Relaxed structures from a DFT study of SiMe3(NEt2) adsorbed on β-Si3N4(0001) with 6.0 F and 6.0 NH per nm²

They can include metastable forms and reference structures, such as a clean host or a free molecule. Learned potentials proposed many of the starting structures, and made any amorphous part.

A slab (C7F9H46N61Si46), relaxed in r2SCAN+rVV10 with the first 60 atoms held:
169
Lattice="13.1581 0 0 -6.5791 11.3953 0 0 0 29" pbc="T T F"
H 10.907 0.976 5
H 6.859 1.361 5
H 1.971 1.461 5
H 4.328 4.775 5
H 0.28 5.159 5
H 8.55 5.26 5
H -2.251 8.573 5
H 6.859 8.957 5
H 1.971 9.058 5
H 4.546 1.866 5.36
H -0.657 2.727 5.36
H 9.268 3.005 5.359
H -2.033 5.664 5.36
H 5.922 6.525 5.36
H 2.689 6.803 5.359
H 4.546 9.463 5.36
H -0.657 10.323 5.36
H -3.89 10.602 5.359
N 8.772 0 6.197
Si 10.487 0.212 6.197
Si 7.731 1.379 6.197
Si 1.52 2.207 6.197
N -0.203 2.392 6.197
N 4.609 2.426 6.197
N 8.752 2.779 6.197
N 2.193 3.798 6.197
Si 3.908 4.011 6.197
Si 1.152 5.177 6.197
Si 8.099 6.006 6.197
N -1.97 6.225 6.197
N 6.376 6.191 6.197
N 2.173 6.577 6.197
N -4.386 7.597 6.197
Si -2.672 7.809 6.197
Si 7.731 8.975 6.197
Si 1.52 9.804 6.197
N -0.203 9.989 6.197
N 4.609 10.023 6.197
N -4.406 10.375 6.197
N 4.386 0 7.649
N 10.985 1.02 7.649
N 1.97 1.372 7.649
N 6.782 1.406 7.649
Si 5.059 1.591 7.649
Si -1.152 2.42 7.649
Si 9.251 3.586 7.649
N -2.193 3.799 7.649
N 4.406 4.818 7.649
N 0.203 5.205 7.649
N 8.549 5.171 7.649
Si -1.52 5.389 7.649
Si 5.427 6.218 7.649
Si 2.672 7.384 7.649
N 4.386 7.597 7.649
N -2.173 8.617 7.649
N 1.97 8.969 7.649
N 6.782 9.003 7.649
Si 5.059 9.188 7.649
Si -1.152 10.017 7.649
Si -3.908 11.183 7.649
N 8.772 0 9.104
Si 10.488 0.202 9.093
Si 7.738 1.385 9.092
Si 1.51 2.211 9.09
N -0.218 2.387 9.104
N 4.622 2.416 9.104
N 8.756 2.793 9.103
N 2.193 3.798 9.103
Si 3.909 4 9.092
Si 1.16 5.184 9.092
Si 8.089 6.01 9.092
N -1.957 6.215 9.104
N 6.361 6.185 9.104
N 2.176 6.593 9.105
N -4.385 7.597 9.104
Si -2.669 7.799 9.093
Si 7.739 8.982 9.091
Si 1.508 9.807 9.093
N -0.22 9.984 9.106
N 4.62 10.013 9.104
N -4.402 10.39 9.104
N 10.95 1.028 10.537
N 1.995 1.398 10.531
N 6.793 1.373 10.537
N 4.369 4.827 10.536
N 0.215 5.17 10.536
N 8.575 5.196 10.535
N -2.207 8.624 10.538
N 1.99 8.995 10.539
N 6.792 8.967 10.533
Si 5.077 1.59 10.572
Si -1.161 2.405 10.571
Si 9.247 3.602 10.568
Si -1.502 5.386 10.569
Si 5.416 6.204 10.57
Si 2.664 7.402 10.571
Si 5.077 9.186 10.57
Si -1.163 10.004 10.575
Si -3.916 11.197 10.572
N 4.385 0.001 10.678
N -2.191 3.798 10.669
N 4.386 7.597 10.673
N -0.14 2.351 11.945
N 4.615 2.504 11.945
N 8.695 2.744 11.942
N 6.438 6.148 11.944
N -1.967 6.294 11.944
N 2.109 6.543 11.945
N 4.612 10.097 11.944
N -4.473 10.333 11.946
Si 10.465 0.23 11.982
Si 7.731 1.355 11.98
Si 1.548 2.217 11.975
Si 3.886 4.03 11.982
Si 1.149 5.15 11.98
Si 8.125 6.012 11.98
Si -2.694 7.822 11.981
Si 7.724 8.94 11.978
Si 1.543 9.817 11.984
N -0.144 9.957 11.952
N 8.772 0.001 12.136
N 2.193 3.798 12.135
N 8.772 7.592 12.133
H 4.637 1.976 12.81
H -0.602 2.573 12.819
H 9.137 3.027 12.808
H -1.942 5.77 12.811
H 5.975 6.4 12.808
H 2.546 6.829 12.812
H 4.637 9.572 12.81
H -0.605 10.234 12.812
H -4.008 10.592 12.808
F 2.06 1.381 13.228
F 6.748 8.899 13.238
F 10.928 1.068 13.257
F 6.78 1.349 13.258
F 4.345 4.882 13.251
F 0.194 5.136 13.258
F 8.623 5.193 13.255
F -2.235 8.653 13.261
F 2.045 8.997 13.257
H 4.257 0.161 14.064
H -5.33 10.787 14.757
H 4.034 2.537 14.9
H 0.503 3.258 15.004
H 0.008 1.561 15.14
H 2.692 3.631 15.116
C -2.053 11.359 15.107
H -1.717 10.32 15.171
H 5.374 0.602 15.362
H -4.584 9.442 15.634
C 0.196 2.476 15.703
C 3.351 2.937 15.654
C -4.919 10.48 15.72
N 2.562 1.849 16.203
H -0.74 2.797 16.168
H 4.712 4.527 16.227
Si 3.065 0.2 16.257
H -5.743 10.487 16.439
C 4.163 3.705 16.693
C 1.277 2.242 16.76
H 4.883 3.043 17.18
H 1.394 3.148 17.369
H 0.937 1.466 17.454
H 3.518 4.124 17.467
H -2.755 10.007 18.022
C -2.997 11.073 17.981
H 4.46 0.235 18.316
H -3.795 11.255 18.705

A slab (C7F9H46N61Si46), relaxed in r2SCAN+rVV10 with the first 60 atoms held:
169
Lattice="13.1581 0 0 -6.5791 11.3953 0 0 0 29" pbc="T T F"
H 10.907 0.976 5
H 6.859 1.361 5
H 1.971 1.461 5
H 4.328 4.775 5
H 0.28 5.159 5
H 8.55 5.26 5
H -2.251 8.573 5
H 6.859 8.957 5
H 1.971 9.058 5
H 4.546 1.866 5.36
H -0.657 2.727 5.36
H 9.268 3.005 5.359
H -2.033 5.664 5.36
H 5.922 6.525 5.36
H 2.689 6.803 5.359
H 4.546 9.463 5.36
H -0.657 10.323 5.36
H -3.89 10.602 5.359
N 8.772 0 6.197
Si 10.487 0.212 6.197
Si 7.731 1.379 6.197
Si 1.52 2.207 6.197
N -0.203 2.392 6.197
N 4.609 2.426 6.197
N 8.752 2.779 6.197
N 2.193 3.798 6.197
Si 3.908 4.011 6.197
Si 1.152 5.177 6.197
Si 8.099 6.006 6.197
N -1.97 6.225 6.197
N 6.376 6.191 6.197
N 2.173 6.577 6.197
N -4.386 7.597 6.197
Si -2.672 7.809 6.197
Si 7.731 8.975 6.197
Si 1.52 9.804 6.197
N -0.203 9.989 6.197
N 4.609 10.023 6.197
N -4.406 10.375 6.197
N 4.386 0 7.649
N 10.985 1.02 7.649
N 1.97 1.372 7.649
N 6.782 1.406 7.649
Si 5.059 1.591 7.649
Si -1.152 2.42 7.649
Si 9.251 3.586 7.649
N -2.193 3.799 7.649
N 4.406 4.818 7.649
N 0.203 5.205 7.649
N 8.549 5.171 7.649
Si -1.52 5.389 7.649
Si 5.427 6.218 7.649
Si 2.672 7.384 7.649
N 4.386 7.597 7.649
N -2.173 8.617 7.649
N 1.97 8.969 7.649
N 6.782 9.003 7.649
Si 5.059 9.188 7.649
Si -1.152 10.017 7.649
Si -3.908 11.183 7.649
N 8.772 0 9.103
Si 10.488 0.202 9.093
Si 7.739 1.385 9.091
Si 1.509 2.211 9.092
N -0.219 2.387 9.105
N 4.62 2.416 9.104
N 8.755 2.794 9.105
N 2.192 3.799 9.104
Si 3.909 4 9.09
Si 1.159 5.184 9.093
Si 8.089 6.01 9.092
N -1.958 6.214 9.104
N 6.361 6.186 9.103
N 2.176 6.592 9.104
N -4.386 7.598 9.104
Si -2.669 7.799 9.092
Si 7.739 8.983 9.092
Si 1.51 9.807 9.092
N -0.218 9.983 9.104
N 4.621 10.013 9.105
N -4.403 10.392 9.105
N 10.949 1.029 10.537
N 1.996 1.4 10.536
N 6.792 1.369 10.533
N 4.371 4.828 10.53
N 0.212 5.169 10.537
N 8.575 5.198 10.536
N -2.209 8.627 10.536
N 1.996 8.994 10.536
N 6.792 8.969 10.536
Si 5.077 1.59 10.571
Si -1.163 2.407 10.572
Si 9.24 3.601 10.574
Si -1.504 5.387 10.572
Si 5.418 6.204 10.57
Si 2.665 7.398 10.572
Si 5.076 9.185 10.571
Si -1.161 10.004 10.571
Si -3.914 11.2 10.571
N 4.387 0.001 10.675
N 10.962 3.798 10.677
N 4.386 7.596 10.675
N -0.141 2.352 11.945
N 4.615 2.504 11.946
N 8.674 2.746 11.95
N 6.44 6.151 11.945
N -1.968 6.301 11.945
N 2.107 6.54 11.945
N -0.139 9.946 11.945
N 4.613 10.097 11.946
N -4.472 10.344 11.945
Si 10.465 0.23 11.982
Si 7.723 1.345 11.979
Si 1.546 2.217 11.982
Si 3.885 4.032 11.975
Si 1.146 5.148 11.982
Si 8.127 6.021 11.978
Si -2.693 7.83 11.981
Si 7.727 8.951 11.98
Si 1.548 9.813 11.98
N 8.773 -0.001 12.131
N 2.193 3.798 12.137
N -4.386 7.601 12.133
H 4.634 1.981 12.813
H -0.607 2.591 12.812
H 9.103 3.036 12.82
H -1.943 5.777 12.812
H 5.975 6.405 12.809
H 2.565 6.801 12.811
H 4.639 9.572 12.813
H -0.604 10.194 12.81
H -4.036 10.632 12.813
F 6.753 1.297 13.243
F 4.351 4.889 13.233
F 10.923 1.072 13.256
F 2.043 1.395 13.254
F 0.182 5.12 13.252
F 8.64 5.207 13.251
F -2.234 8.671 13.256
F 6.769 8.93 13.256
F 2.05 8.998 13.256
H 6.649 3.765 14.416
H 5.026 7.201 14.797
H 3.584 3.035 14.92
H 6.396 6.111 14.934
H 2.816 7.132 14.944
H 2.327 5.434 15.117
C 6.806 3.636 15.489
C 5.647 6.648 15.522
H 7.088 2.593 15.655
C 2.504 6.367 15.658
H 7.655 4.259 15.783
H 6.936 8.363 15.843
C 3.869 2.886 15.963
H 4.154 1.838 16.091
H 1.56 6.702 16.092
N 4.837 5.675 16.227
C 6.36 7.646 16.432
Si 5.272 4.021 16.479
H 2.972 3.047 16.567
C 3.565 6.164 16.738
H 5.651 8.207 17.042
H 7.04 7.12 17.105
H 3.708 7.103 17.289
H 3.188 5.448 17.475
C 5.611 3.686 18.293
H 5.816 2.627 18.473
H 6.472 4.26 18.642
H 4.758 3.963 18.918

A slab (C7F9H46N61Si46), relaxed in r2SCAN+rVV10 with the first 60 atoms held:
169
Lattice="13.1581 0 0 -6.5791 11.3953 0 0 0 29" pbc="T T F"
H 10.907 0.976 5
H 6.859 1.361 5
H 1.971 1.461 5
H 4.328 4.775 5
H 0.28 5.159 5
H 8.55 5.26 5
H -2.251 8.573 5
H 6.859 8.957 5
H 1.971 9.058 5
H 4.546 1.866 5.36
H -0.657 2.727 5.36
H 9.268 3.005 5.359
H -2.033 5.664 5.36
H 5.922 6.525 5.36
H 2.689 6.803 5.359
H 4.546 9.463 5.36
H -0.657 10.323 5.36
H -3.89 10.602 5.359
N 8.772 0 6.197
Si 10.487 0.212 6.197
Si 7.731 1.379 6.197
Si 1.52 2.207 6.197
N -0.203 2.392 6.197
N 4.609 2.426 6.197
N 8.752 2.779 6.197
N 2.193 3.798 6.197
Si 3.908 4.011 6.197
Si 1.152 5.177 6.197
Si 8.099 6.006 6.197
N -1.97 6.225 6.197
N 6.376 6.191 6.197
N 2.173 6.577 6.197
N -4.386 7.597 6.197
Si -2.672 7.809 6.197
Si 7.731 8.975 6.197
Si 1.52 9.804 6.197
N -0.203 9.989 6.197
N 4.609 10.023 6.197
N -4.406 10.375 6.197
N 4.386 0 7.649
N 10.985 1.02 7.649
N 1.97 1.372 7.649
N 6.782 1.406 7.649
Si 5.059 1.591 7.649
Si -1.152 2.42 7.649
Si 9.251 3.586 7.649
N -2.193 3.799 7.649
N 4.406 4.818 7.649
N 0.203 5.205 7.649
N 8.549 5.171 7.649
Si -1.52 5.389 7.649
Si 5.427 6.218 7.649
Si 2.672 7.384 7.649
N 4.386 7.597 7.649
N -2.173 8.617 7.649
N 1.97 8.969 7.649
N 6.782 9.003 7.649
Si 5.059 9.188 7.649
Si -1.152 10.017 7.649
Si -3.908 11.183 7.649
N 8.772 -0.001 9.104
Si 10.488 0.202 9.092
Si 7.738 1.384 9.092
Si 1.51 2.211 9.091
N -0.219 2.387 9.104
N 4.622 2.416 9.107
N 8.755 2.793 9.104
N 2.193 3.798 9.103
Si 3.91 4 9.091
Si 1.16 5.184 9.092
Si 8.089 6.011 9.091
N -1.958 6.215 9.103
N 6.361 6.186 9.105
N 2.176 6.593 9.104
N -4.386 7.598 9.103
Si -2.669 7.8 9.092
Si 7.739 8.983 9.092
Si 1.51 9.807 9.093
N -0.218 9.984 9.104
N 4.621 10.012 9.105
N -4.402 10.392 9.105
N 10.949 1.028 10.536
N 1.995 1.399 10.534
N 6.793 1.369 10.536
N 4.367 4.83 10.532
N 0.213 5.168 10.535
N 8.577 5.198 10.531
N -2.206 8.627 10.535
N 1.995 8.994 10.537
N 6.794 8.97 10.537
Si 5.077 1.593 10.58
Si -1.164 2.407 10.569
Si 9.242 3.601 10.57
Si -1.504 5.386 10.568
Si 5.419 6.202 10.573
Si 2.666 7.399 10.571
Si 5.078 9.185 10.572
Si -1.161 10.005 10.572
Si -3.913 11.2 10.572
N 4.387 0.003 10.678
N 10.963 3.798 10.671
N 4.388 7.596 10.678
N -0.143 2.355 11.943
N 8.68 2.747 11.946
N 6.445 6.141 11.947
N -1.966 6.297 11.941
N 2.104 6.543 11.945
N -0.14 9.951 11.947
N 4.616 10.097 11.947
N -4.466 10.341 11.947
Si 10.467 0.23 11.981
Si 7.729 1.347 11.978
Si 1.543 2.217 11.977
N 4.622 2.512 11.955
Si 3.881 4.033 11.977
Si 1.145 5.148 11.981
Si 8.134 6.018 11.976
Si -2.691 7.825 11.977
Si 7.73 8.95 11.981
Si 1.546 9.814 11.981
N 2.19 3.797 12.134
N -4.384 7.599 12.129
N 2.196 11.394 12.132
H 4.654 2.018 12.842
H -0.609 2.591 12.81
H 9.095 3.05 12.818
H -1.95 5.771 12.806
H 5.981 6.386 12.814
H 2.548 6.823 12.811
H 4.64 9.573 12.812
H -0.604 10.217 12.808
H -4.005 10.612 12.808
F 6.77 1.308 13.25
F 2.032 1.387 13.243
F 4.329 4.907 13.234
F 8.666 5.204 13.239
F 10.926 1.071 13.256
F 0.188 5.125 13.257
F -2.23 8.654 13.257
F 6.772 8.922 13.256
F 2.047 8.997 13.256
H 4.503 0.195 13.99
H 6.413 3.902 14.241
C -2.082 11.211 15.016
H -1.462 10.313 15.059
H 7.456 2.966 15.313
C 6.738 3.789 15.277
H -3.103 10.907 15.256
H 2.441 1.381 15.581
H 7.28 4.696 15.559
H 3.691 5.2 15.562
H 6.089 1.027 15.761
N 4.355 2.156 15.91
H 2.493 3.081 15.942
C 5.031 0.861 15.985
C 2.925 2.117 16.224
Si 5.307 3.521 16.446
C 4.208 5.032 16.507
H 4.818 5.914 16.715
H 4.999 0.439 17.002
H 3.459 4.961 17.299
C 2.582 1.813 17.681
H 1.498 1.765 17.814
H 2.994 0.854 18
C 6.05 3.244 18.149
H 6.664 2.341 18.174
H 2.969 2.582 18.352
H 6.697 4.082 18.426
H 5.287 3.145 18.925

A slab (C7F9H46N61Si46), relaxed in r2SCAN+rVV10 with the first 60 atoms held:
169
Lattice="13.1581 0 0 -6.5791 11.3953 0 0 0 29" pbc="T T F"
H 10.907 0.976 5
H 6.859 1.361 5
H 1.971 1.461 5
H 4.328 4.775 5
H 0.28 5.159 5
H 8.55 5.26 5
H -2.251 8.573 5
H 6.859 8.957 5
H 1.971 9.058 5
H 4.546 1.866 5.36
H -0.657 2.727 5.36
H 9.268 3.005 5.359
H -2.033 5.664 5.36
H 5.922 6.525 5.36
H 2.689 6.803 5.359
H 4.546 9.463 5.36
H -0.657 10.323 5.36
H -3.89 10.602 5.359
N 8.772 0 6.197
Si 10.487 0.212 6.197
Si 7.731 1.379 6.197
Si 1.52 2.207 6.197
N -0.203 2.392 6.197
N 4.609 2.426 6.197
N 8.752 2.779 6.197
N 2.193 3.798 6.197
Si 3.908 4.011 6.197
Si 1.152 5.177 6.197
Si 8.099 6.006 6.197
N -1.97 6.225 6.197
N 6.376 6.191 6.197
N 2.173 6.577 6.197
N -4.386 7.597 6.197
Si -2.672 7.809 6.197
Si 7.731 8.975 6.197
Si 1.52 9.804 6.197
N -0.203 9.989 6.197
N 4.609 10.023 6.197
N -4.406 10.375 6.197
N 4.386 0 7.649
N 10.985 1.02 7.649
N 1.97 1.372 7.649
N 6.782 1.406 7.649
Si 5.059 1.591 7.649
Si -1.152 2.42 7.649
Si 9.251 3.586 7.649
N -2.193 3.799 7.649
N 4.406 4.818 7.649
N 0.203 5.205 7.649
N 8.549 5.171 7.649
Si -1.52 5.389 7.649
Si 5.427 6.218 7.649
Si 2.672 7.384 7.649
N 4.386 7.597 7.649
N -2.173 8.617 7.649
N 1.97 8.969 7.649
N 6.782 9.003 7.649
Si 5.059 9.188 7.649
Si -1.152 10.017 7.649
Si -3.908 11.183 7.649
N 8.772 0 9.104
Si 10.488 0.202 9.093
Si 7.738 1.385 9.093
Si 1.509 2.211 9.089
N -0.219 2.386 9.104
N 4.622 2.417 9.105
N 8.756 2.793 9.104
N 2.193 3.799 9.102
Si 3.909 4 9.091
Si 1.16 5.184 9.092
Si 8.089 6.01 9.092
N -1.958 6.214 9.104
N 6.361 6.186 9.104
N 2.176 6.594 9.105
N -4.385 7.597 9.104
Si -2.669 7.8 9.093
Si 7.739 8.982 9.092
Si 1.509 9.808 9.093
N -0.219 9.984 9.105
N 4.621 10.013 9.105
N -4.402 10.39 9.104
N 10.95 1.027 10.537
N 1.995 1.397 10.529
N 6.794 1.371 10.538
N 4.368 4.831 10.532
N 0.214 5.169 10.536
N 8.574 5.196 10.535
N -2.207 8.624 10.537
N 1.992 8.996 10.539
N 6.793 8.968 10.536
Si 5.078 1.591 10.573
Si -1.161 2.404 10.571
Si 9.245 3.601 10.569
Si -1.502 5.384 10.568
Si 5.417 6.207 10.57
Si 2.664 7.402 10.572
Si 5.077 9.187 10.572
Si -1.162 10.004 10.574
Si -3.914 11.197 10.572
N 4.386 0.002 10.675
N -2.191 3.796 10.671
N 4.386 7.598 10.675
N -0.138 2.351 11.945
N 4.62 2.509 11.946
N 8.691 2.744 11.944
N 6.438 6.149 11.944
N -1.968 6.292 11.943
N 2.105 6.544 11.947
N 4.615 10.098 11.947
N -4.468 10.337 11.946
Si 10.465 0.23 11.983
Si 7.729 1.352 11.982
Si 1.551 2.217 11.972
Si 3.885 4.033 11.975
Si 1.148 5.149 11.98
Si 8.125 6.014 11.981
Si -2.692 7.821 11.98
Si 7.728 8.945 11.981
Si 1.542 9.816 11.984
N -0.144 9.955 11.951
N 8.773 0 12.136
N 2.194 3.799 12.128
N -4.385 7.594 12.133
H 4.656 1.989 12.816
H -0.598 2.611 12.809
H 9.127 3.032 12.811
H -1.939 5.77 12.81
H 5.974 6.396 12.809
H 2.543 6.83 12.813
H 4.646 9.576 12.814
H -0.613 10.212 12.813
H -4.012 10.61 12.81
F 2.071 1.388 13.224
F 4.334 4.886 13.247
F 10.926 1.072 13.257
F 6.776 1.339 13.26
F 0.193 5.121 13.259
F 8.623 5.194 13.255
F -2.225 8.645 13.259
F 6.765 8.914 13.252
F 2.044 8.997 13.257
H 4.187 0.234 14.007
H 0.128 0.561 14.926
H 4.8 3.164 14.963
C -2.189 11.289 15.027
H 2.484 3.334 15.123
H -5.23 10.699 15.098
H -1.128 11.027 15.09
H 0.871 2.674 15.19
H -2.76 10.371 15.188
C -5.962 11.296 15.644
C 1.759 2.883 15.804
C 4.985 2.734 15.948
H 6.046 2.473 15.989
H 6.437 10.618 16.043
Si 3.965 1.21 16.306
N 2.294 1.637 16.331
H 0.958 4.792 16.443
H 4.806 3.521 16.685
C 1.287 0.683 16.773
C 1.394 3.894 16.887
H 0.52 1.207 17.358
H 2.281 4.183 17.454
H -4.826 11.372 17.468
H 0.668 3.48 17.588
H 5.543 0.298 17.976
C 4.469 0.499 17.963
H -2.613 10.95 18.183
H 4.246 1.193 18.776
